Relaxed structures: F-43m GaSb(111)B on P63mc CdS(0001)A

4 cells of GaSb(111)B on 4 of CdS(0001)A, with [10-1] along [11-20]; the film is strained by −4.0% and −4.0% in the plane and +2.2% along its normal. The learned potential PET-MAD placed the film on the substrate, for up to three pairs of terminations. DFT then relaxed up to 6 Å on each side of the interface, with the rest of the substrate held and the rest of the film rigid, and the same atoms of each slab alone.

The interface (28 Cd, 28 Ga, 28 S and 28 Sb atoms), relaxed in r2SCAN+rVV10:
112
Lattice="8.2985 0 0 -4.1492 7.1867 0 0 0 64" pbc="T T F"
S 2.058 1.144 7.706
S -0.062 4.819 7.708
S 4.183 4.824 7.71
Cd 0.375 2.621 8.691
Cd 3.745 2.622 8.686
Cd 2.059 5.546 8.686
Cd -2.087 5.992 8.667
S -0.014 2.397 11.181
S 4.146 2.396 11.178
S -2.083 5.993 11.232
S 2.067 5.999 11.177
Cd 2.066 1.191 12.014
Cd 6.214 1.201 12.013
Cd -0.017 4.802 12.013
Cd 4.15 4.799 12.013
S 2.075 1.198 14.554
S 6.224 1.198 14.554
S 0 4.791 14.554
S 4.149 4.791 14.554
Cd 0 2.396 15.394
Cd 4.149 2.396 15.394
Cd -2.075 5.989 15.394
Cd 2.075 5.989 15.394
S 0 2.396 17.935
S 4.149 2.396 17.935
S -2.075 5.989 17.935
S 2.075 5.989 17.935
Cd 2.075 1.198 18.774
Cd 6.224 1.198 18.774
Cd 0 4.791 18.774
Cd 4.149 4.791 18.774
S 2.075 1.198 21.315
S 6.224 1.198 21.315
S 0 4.791 21.315
S 4.149 4.791 21.315
Cd 0 2.396 22.155
Cd 4.149 2.396 22.155
Cd -2.075 5.989 22.155
Cd 2.075 5.989 22.155
S 0 2.396 24.695
S 4.149 2.396 24.695
S -2.075 5.989 24.695
S 2.075 5.989 24.695
Cd 2.064 1.204 25.54
Cd 6.231 1.204 25.54
Cd -0.002 4.782 25.54
Cd 4.148 4.792 25.477
S 4.155 4.788 27.979
S 2.049 1.213 28.078
S 6.257 1.213 28.079
S 0.004 4.755 28.079
Cd 4.154 2.414 28.875
Cd -2.088 5.976 28.875
Cd 2.101 5.973 28.872
Cd 0.006 2.392 29.021
Sb 2.123 5.957 31.65
Sb 4.146 2.433 31.653
Sb -2.112 5.969 31.653
S 0.001 2.391 31.785
Ga 2.026 1.223 32.611
Ga 6.268 1.214 32.607
Ga 0.004 4.74 32.607
Ga 4.157 4.784 32.705
Sb 2.048 1.208 35.249
Sb 6.257 1.201 35.248
Sb 0.009 4.754 35.248
Sb 4.161 4.78 35.307
Ga -2.062 3.58 36.241
Ga 2.082 3.587 36.241
Ga 0.001 7.181 36.175
Ga 4.154 7.176 36.242
Sb -2.057 3.578 38.855
Sb 2.092 3.578 38.855
Sb -4.132 7.171 38.855
Sb 0.017 7.171 38.855
Ga 0.017 2.38 39.821
Ga 4.167 2.38 39.821
Ga -2.057 5.974 39.821
Ga 2.092 5.974 39.821
Sb 0.017 2.38 42.459
Sb 4.166 2.38 42.459
Sb -2.057 5.974 42.459
Sb 2.092 5.974 42.459
Ga 2.092 1.183 43.425
Ga 6.241 1.183 43.425
Ga 0.017 4.776 43.425
Ga 4.167 4.776 43.425
Sb 2.092 1.183 46.063
Sb 6.241 1.183 46.063
Sb 0.017 4.776 46.063
Sb 4.167 4.776 46.063
Ga -2.057 3.578 47.029
Ga 2.092 3.578 47.029
Ga -4.132 7.172 47.029
Ga 0.017 7.172 47.029
Sb -2.057 3.578 49.667
Sb 2.092 3.578 49.667
Sb -4.132 7.171 49.667
Sb 0.017 7.171 49.667
Ga 4.166 2.38 50.275
Ga 2.116 5.988 50.749
Ga 0.018 2.353 50.754
Ga -2.08 5.988 50.752
Sb 4.155 2.362 52.757
Sb 0.012 2.246 53.519
Sb -2.189 6.032 53.516
Sb 2.198 6.028 53.509
Ga 0.004 4.775 53.757
Ga 2.412 1.361 54.393
Ga 5.911 1.363 54.38
Ga 4.154 4.383 54.375
Sb 4.167 2.372 56.297

The strained slab of F-43m GaSb(111)B alone (28 Ga and 28 Sb atoms), relaxed in r2SCAN+rVV10:
56
Lattice="8.2985 0 0 -4.1492 7.1867 0 0 0 38.4" pbc="T T F"
Sb 4.13 2.502 6.768
Sb -2.183 5.941 6.766
Sb 2.184 5.918 6.754
Ga 2.527 0.928 8.047
Ga 5.768 0.926 8.02
Ga 0 5.309 8.02
Ga 4.148 4.785 8.058
Sb 2.047 1.206 10.633
Sb 6.252 1.204 10.617
Sb 0.001 4.754 10.617
Sb 4.151 4.783 10.658
Ga 2.085 3.599 11.607
Ga 6.212 3.593 11.604
Ga 0.002 7.179 11.574
Ga 4.144 7.164 11.608
Sb 2.078 3.582 14.24
Sb 6.227 3.582 14.24
Sb 0.004 7.175 14.24
Sb 4.153 7.175 14.24
Ga 0.004 2.384 15.206
Ga 4.153 2.384 15.206
Ga -2.071 5.978 15.206
Ga 2.078 5.978 15.206
Sb 0.004 2.384 17.843
Sb 4.153 2.384 17.843
Sb -2.071 5.978 17.843
Sb 2.078 5.978 17.843
Ga 2.078 1.187 18.809
Ga 6.228 1.187 18.809
Ga 0.004 4.78 18.809
Ga 4.153 4.78 18.809
Sb 2.078 1.186 21.447
Sb 6.227 1.186 21.447
Sb 0.004 4.78 21.447
Sb 4.153 4.78 21.447
Ga 2.078 3.582 22.413
Ga 6.227 3.582 22.413
Ga 0.004 7.176 22.413
Ga 4.153 7.176 22.413
Sb 2.078 3.582 25.051
Sb 6.227 3.582 25.051
Sb 0.004 7.175 25.051
Sb 4.153 7.175 25.051
Ga 4.152 2.384 25.659
Ga 0.004 2.356 26.138
Ga -2.094 5.992 26.137
Ga 2.103 5.992 26.134
Sb 4.141 2.366 28.141
Sb -0.002 2.249 28.903
Sb -2.203 6.036 28.9
Sb 2.184 6.032 28.894
Ga -0.01 4.779 29.141
Ga 2.398 1.365 29.777
Ga 5.898 1.366 29.764
Ga 4.14 4.386 29.76
Sb 4.154 2.376 31.681

The interface (28 Cd, 28 Ga, 28 S and 28 Sb atoms), relaxed in r2SCAN+rVV10:
112
Lattice="8.2985 0 0 -4.1492 7.1867 0 0 0 60.48" pbc="T T F"
Cd -0.048 2.397 6.786
S 4.141 4.8 7.729
S 1.915 1.289 8.085
S 6.325 1.284 8.077
S -0.015 4.652 8.078
Cd 4.113 2.538 8.745
Cd 2.184 5.932 8.748
Cd -2.212 5.951 8.758
Cd -0.032 2.423 9.486
S 4.15 2.393 11.355
S -2.072 5.99 11.363
S 2.072 5.99 11.359
S 0.003 2.391 11.858
Cd 2.075 1.198 12.28
Cd 6.224 1.198 12.28
Cd 0 4.791 12.28
Cd 4.149 4.791 12.28
S 2.075 1.198 14.821
S 6.224 1.198 14.821
S 0 4.791 14.821
S 4.149 4.791 14.821
Cd 0 2.396 15.66
Cd 4.149 2.396 15.66
Cd -2.075 5.989 15.66
Cd 2.075 5.989 15.66
S 0 2.396 18.201
S 4.149 2.396 18.201
S -2.075 5.989 18.201
S 2.075 5.989 18.201
Cd 2.075 1.198 19.041
Cd 6.224 1.198 19.041
Cd 0 4.791 19.041
Cd 4.149 4.791 19.041
S 2.075 1.198 21.581
S 6.224 1.198 21.581
S 0 4.791 21.581
S 4.149 4.791 21.581
Cd 0 2.396 22.421
Cd 4.149 2.396 22.421
Cd -2.075 5.989 22.421
Cd 2.075 5.989 22.421
S 2.086 5.972 24.934
S -0.015 2.395 24.97
S 4.187 2.394 24.97
S -2.063 5.943 24.97
Cd 2.084 1.183 25.697
Cd 6.234 1.15 25.805
Cd 0.037 4.791 25.805
Cd 4.133 4.791 25.804
S 2.103 1.167 28.21
S 6.25 0.99 28.358
S 0.181 4.849 28.358
S 4.018 4.853 28.359
Cd 0.083 2.332 29.22
Cd 4.126 2.335 29.216
Cd -2.046 6.017 29.216
Ga 2.099 5.96 29.2
Sb 2.104 5.951 31.878
Sb 0.04 2.352 31.966
Sb 4.169 2.352 31.962
Sb -2.045 5.961 31.962
Ga 2.105 1.158 32.943
Ga 6.252 1.167 32.893
Ga 0.023 4.75 32.893
Ga 4.184 4.749 32.892
Sb 6.262 1.142 35.529
Sb 0.046 4.75 35.529
Sb 4.179 4.75 35.527
Sb 2.113 1.151 35.558
Ga -2.036 3.547 36.496
Ga 2.113 3.547 36.496
Ga -4.111 7.14 36.496
Ga 0.038 7.14 36.496
Sb -2.036 3.547 39.133
Sb 2.113 3.547 39.133
Sb -4.111 7.14 39.133
Sb 0.038 7.14 39.133
Ga 0.038 2.349 40.099
Ga 4.188 2.349 40.099
Ga -2.036 5.943 40.099
Ga 2.113 5.943 40.099
Sb 0.038 2.349 42.737
Sb 4.188 2.349 42.737
Sb -2.036 5.942 42.737
Sb 2.113 5.942 42.737
Ga 2.113 1.151 43.703
Ga 6.262 1.151 43.703
Ga 0.038 4.745 43.703
Ga 4.188 4.745 43.703
Sb 2.113 1.151 46.341
Sb 6.262 1.151 46.341
Sb 0.038 4.745 46.341
Sb 4.188 4.745 46.341
Ga -2.036 3.547 47.307
Ga 2.113 3.547 47.307
Ga -4.111 7.14 47.307
Ga 0.038 7.14 47.307
Sb -2.025 3.554 49.92
Sb 2.093 3.554 49.919
Sb 0.03 7.124 49.919
Sb -4.115 7.138 49.967
Ga 4.184 2.349 50.837
Ga 0.034 2.356 50.955
Ga -2.034 5.936 50.963
Ga 2.098 5.938 50.954
Sb 4.18 2.329 53.504
Sb 0.04 2.719 53.616
Sb -1.711 5.729 53.625
Sb 1.777 5.742 53.614
Ga 1.941 1.032 53.688
Ga 6.428 1.045 53.682
Ga 4.179 4.916 53.682

The strained slab of F-43m GaSb(111)B alone (28 Ga and 28 Sb atoms), relaxed in r2SCAN+rVV10:
56
Lattice="8.2985 0 0 -4.1492 7.1867 0 0 0 38.4" pbc="T T F"
Ga 6.233 1.16 7.938
Sb -2.053 5.948 8.813
Sb 0.007 2.339 9.334
Sb 2.102 5.968 9.339
Sb 4.249 2.309 9.443
Ga 2.107 0.96 10.153
Ga -0.153 4.849 10.16
Ga 4.346 4.838 10.152
Ga 6.325 1.113 10.59
Sb 2.108 1.148 12.846
Sb 0.033 4.742 12.85
Sb 4.183 4.742 12.845
Sb 6.26 1.147 13.103
Ga -2.039 3.543 13.87
Ga 2.11 3.543 13.87
Ga -4.114 7.136 13.87
Ga 0.036 7.136 13.87
Sb -2.039 3.542 16.508
Sb 2.11 3.542 16.508
Sb -4.114 7.136 16.508
Sb 0.036 7.136 16.508
Ga 0.036 2.345 17.474
Ga 4.185 2.345 17.474
Ga -2.039 5.938 17.474
Ga 2.11 5.938 17.474
Sb 0.036 2.345 20.112
Sb 4.185 2.345 20.112
Sb -2.039 5.938 20.112
Sb 2.11 5.938 20.112
Ga 2.11 1.147 21.078
Ga 6.26 1.147 21.078
Ga 0.036 4.74 21.078
Ga 4.185 4.74 21.078
Sb 2.11 1.147 23.715
Sb 6.26 1.147 23.715
Sb 0.036 4.74 23.715
Sb 4.185 4.74 23.715
Ga -2.039 3.543 24.681
Ga 2.11 3.543 24.681
Ga -4.114 7.136 24.681
Ga 0.036 7.136 24.681
Sb 2.091 3.549 27.294
Sb -2.028 3.55 27.294
Sb -4.118 7.134 27.341
Sb 0.028 7.119 27.294
Ga 4.181 2.345 28.211
Ga 0.032 2.352 28.33
Ga -2.036 5.932 28.337
Ga 2.095 5.933 28.328
Sb 4.177 2.325 30.878
Sb 0.037 2.715 30.991
Sb -1.714 5.724 30.999
Sb 1.774 5.737 30.989
Ga 1.938 1.028 31.063
Ga 6.425 1.04 31.057
Ga 4.177 4.912 31.056

The interface (28 Cd, 28 Ga, 28 S and 28 Sb atoms), relaxed in r2SCAN+rVV10:
112
Lattice="8.2985 0 0 -4.1492 7.1867 0 0 0 60.48" pbc="T T F"
S 2.058 1.144 6.947
S -0.062 4.819 6.949
S 4.183 4.824 6.951
Cd 0.375 2.621 7.931
Cd 3.745 2.622 7.927
Cd 2.059 5.546 7.926
Cd -2.087 5.992 7.908
S -0.014 2.397 10.421
S 4.146 2.396 10.419
S 2.067 5.999 10.417
S -2.083 5.993 10.472
Cd 2.066 1.191 11.254
Cd 6.214 1.201 11.254
Cd -0.017 4.802 11.254
Cd 4.15 4.799 11.253
S 2.075 1.198 13.795
S 6.224 1.198 13.795
S 0 4.791 13.795
S 4.149 4.791 13.795
Cd 0 2.396 14.635
Cd 4.149 2.396 14.635
Cd -2.075 5.989 14.635
Cd 2.075 5.989 14.635
S 0 2.396 17.175
S 4.149 2.396 17.175
S -2.075 5.989 17.175
S 2.075 5.989 17.175
Cd 2.075 1.198 18.015
Cd 6.224 1.198 18.015
Cd 0 4.791 18.015
Cd 4.149 4.791 18.015
S 2.075 1.198 20.556
S 6.224 1.198 20.556
S 0 4.791 20.556
S 4.149 4.791 20.556
Cd 0 2.396 21.395
Cd 4.149 2.396 21.395
Cd -2.075 5.989 21.395
Cd 2.075 5.989 21.395
S 0 2.396 23.936
S 4.149 2.396 23.936
S -2.075 5.989 23.936
S 2.075 5.989 23.936
Cd -0.017 4.797 24.625
Cd 2.104 1.181 24.811
Cd 6.208 1.22 24.759
Cd 4.178 4.772 24.884
S -0.231 4.779 27.104
S 6.071 1.397 27.294
S 2.192 1.11 27.359
S 4.072 4.84 27.467
Cd 1.898 6.129 27.706
Cd 0.012 2.331 27.805
Cd -2.112 5.978 28.464
Cd 3.999 2.501 28.625
S 1.08 3.198 29.948
Ga 0.84 5.6 30.01
Sb 4.74 2.383 31.466
Sb -1.547 5.961 31.492
Sb 2.974 6.056 31.662
Sb 0.681 2.531 32.241
Ga 2.824 1.119 32.689
Ga 6.757 1.22 32.658
Ga 4.831 4.64 32.77
Ga 0.76 5.079 32.837
Sb 6.908 1.308 35.338
Sb 2.79 1.276 35.351
Sb 0.689 4.933 35.434
Sb 4.862 4.876 35.389
Ga 0.701 0.106 36.348
Ga 4.85 0.106 36.348
Ga -1.374 3.699 36.348
Ga 2.776 3.699 36.348
Sb 0.701 0.106 38.985
Sb 4.85 0.106 38.985
Sb -1.374 3.699 38.985
Sb 2.776 3.699 38.985
Ga 0.701 2.501 39.952
Ga 4.85 2.501 39.952
Ga -1.374 6.095 39.952
Ga 2.776 6.095 39.952
Sb 0.701 2.501 42.589
Sb 4.85 2.501 42.589
Sb -1.374 6.095 42.589
Sb 2.776 6.095 42.589
Ga 2.776 1.304 43.555
Ga 6.925 1.304 43.555
Ga 0.701 4.897 43.555
Ga 4.85 4.897 43.555
Sb 2.776 1.304 46.193
Sb 6.925 1.304 46.193
Sb 0.701 4.897 46.193
Sb 4.85 4.897 46.193
Ga 0.701 0.106 47.159
Ga 4.85 0.106 47.159
Ga -1.374 3.699 47.159
Ga 2.776 3.699 47.159
Sb 0.696 0.104 49.819
Sb 4.842 0.089 49.771
Sb -1.363 3.707 49.772
Sb 2.756 3.706 49.771
Ga 4.846 2.502 50.689
Ga 0.697 2.508 50.807
Ga -1.371 6.088 50.815
Ga 2.76 6.09 50.806
Sb 4.843 2.481 53.356
Ga 2.604 1.184 53.541
Ga 7.091 1.197 53.534
Sb 0.703 2.871 53.468
Ga 4.842 5.068 53.534
Sb -1.049 5.881 53.477
Sb 2.439 5.894 53.466
